Relaxed structures from a DFT study of As on Si's site next to a vacancy of Si in SiO2 (P3221)

They can include metastable forms, forms that only their symmetry keeps from distorting, and reference structures, such as a clean host or a free molecule. Many lattices were held, and may come from another functional. Learned potentials proposed many of the starting structures, and made any amorphous part.

A supercell with the defect (1 As, 96 O and 46 Si atoms, charge -3), relaxed in r2SCAN:
143
Lattice="-12.2981 4.2602 0 -2.4596 -12.7805 0 7.3788 4.2602 10.8321" pbc="T T T"
Si -8.512 2.229 0.042
Si -11.009 -2.014 0.136
O -2.036 -5.895 0.414
O -4.621 -1.931 0.476
O -9.439 -1.818 0.535
O -4.565 -10.183 0.582
O -11.972 -5.945 0.581
O -11.967 2.435 0.584
O -7.076 -6.048 0.706
O -7.041 2.456 0.66
O -2.117 -10.972 1.115
O -9.547 -6.889 1.064
O -7.021 -2.671 1.098
O -2.145 -2.397 1.122
O -4.528 -6.727 1.178
O -4.54 1.868 1.172
O -9.513 1.891 1.262
O -11.757 -2.33 1.511
Si -10.977 -6.551 1.714
Si -8.456 -2.299 1.73
Si -3.623 -2.199 1.716
Si -3.553 -10.622 1.757
Si -5.965 -6.486 1.81
Si -11.013 2.056 1.837
Si -6 2.051 1.825
O -11.628 -7.882 2.339
O -6.495 -7.848 2.529
O -8.993 -3.625 2.473
O -6.432 0.662 2.513
O -1.649 0.836 2.5
O -4.089 -3.485 2.559
O 0.851 -3.54 2.597
O -3.618 -0.912 2.709
O -3.387 -9.411 2.798
O -8.329 -1.094 2.794
O -1.326 -7.726 2.906
O -10.782 -5.506 2.91
O 1.222 -1 2.919
O -5.981 3.224 2.941
Si -0.045 -6.745 3.007
O -5.918 -5.34 2.965
Si -2.73 0.173 3.503
Si -7.525 -8.418 3.628
Si -10.021 -4.236 3.565
Si -7.476 0.017 3.575
Si -10.062 4.329 3.563
Si -2.542 -8.389 3.714
Si -5.009 -4.21 3.665
O -0.414 -5.377 3.757
O -11.176 -3.186 3.897
Si 0.132 -3.876 4.042
O -8.413 1.191 4.143
O -3.693 1.329 4.099
O -8.479 -7.244 4.194
O -1.192 -2.9 4.184
O -3.577 -7.291 4.27
O -6.014 -3.13 4.341
O 1.345 1.219 4.256
O -9.065 3.671 4.643
O -9.165 -4.784 4.831
O -4.079 -4.812 4.842
O -6.616 -0.623 4.789
O -1.975 -0.474 4.768
O -4.242 3.739 4.882
O -1.92 -9.187 4.973
O 1.048 -3.573 5.297
Si -8.532 2.298 5.321
Si -8.622 -6.192 5.42
Si -1.287 -1.807 5.38
Si -3.712 2.299 5.397
Si -3.563 -6.214 5.486
Si -6.095 -1.982 5.473
Si 1.174 2.227 5.514
O -9.32 -1.686 5.574
O -7.051 2.56 5.937
O 0.126 -1.425 6.023
O -2.241 2.449 6.032
O -2.112 -6.081 6.126
O -7.176 -6.015 6.124
O -4.643 -1.692 6.107
O 2.622 2.489 6.153
O 2.83 -2.406 6.525
O -4.682 1.678 6.53
O -7.188 6.004 6.515
O -4.669 -6.728 6.566
O -2.21 -2.406 6.581
O 0.167 1.627 6.63
O -7.003 -2.493 6.736
Si 1.191 -2.49 6.767
O 0.437 -6.909 6.927
As -8.715 -2.193 6.979
Si -6.15 1.981 7.148
Si -6.122 -6.556 7.234
Si -1.288 1.948 7.249
Si 3.677 1.938 7.244
Si -1.032 -6.606 7.293
Si -3.65 -2.253 7.257
O -9.111 -3.689 7.733
O 0.676 -3.709 7.724
O -6.766 0.611 7.737
O -4.17 -3.68 7.807
O 3.193 0.524 7.81
O -1.849 -7.913 7.903
O -1.918 0.632 7.93
O -4.144 4.83 7.889
O 1.312 -1.343 8.133
O 3.622 -5.4 8.35
O -6.01 3.075 8.316
O -6.024 -5.452 8.414
O 3.824 3.036 8.425
O -1.226 3.086 8.387
O -1.222 -5.434 8.466
O -3.629 -1.224 8.51
Si -0.18 -4.296 8.923
Si 2.174 -0.23 8.86
Si 2.279 -8.536 8.967
Si -5.042 -4.324 9.007
Si -7.649 0.002 8.961
Si -5.097 4.177 9.049
Si -0.242 4.19 9.05
Si -2.729 -0.042 9.155
O 1.251 0.987 9.498
O -1.039 -3.101 9.615
O -6.02 5.359 9.636
O 1.425 -7.428 9.744
O -5.949 -3.2 9.703
O 3.749 -3.181 9.688
O -1.167 5.263 9.835
O -3.699 1.013 9.903
O -6.616 -0.705 9.99
O -4.056 -4.94 10.124
O 0.807 -4.872 10.091
O 3.054 -0.724 10.111
O 0.724 3.482 10.143
O 5.792 3.631 10.05
O -1.684 -0.636 10.238
O -4.14 3.569 10.199
Si 1.286 2.07 10.688
Si 1.351 -6.203 10.786
Si -6.044 -1.988 10.757
Si -1.11 -2.042 10.809
Si 3.896 -1.954 10.81
Si 6.244 2.251 10.763
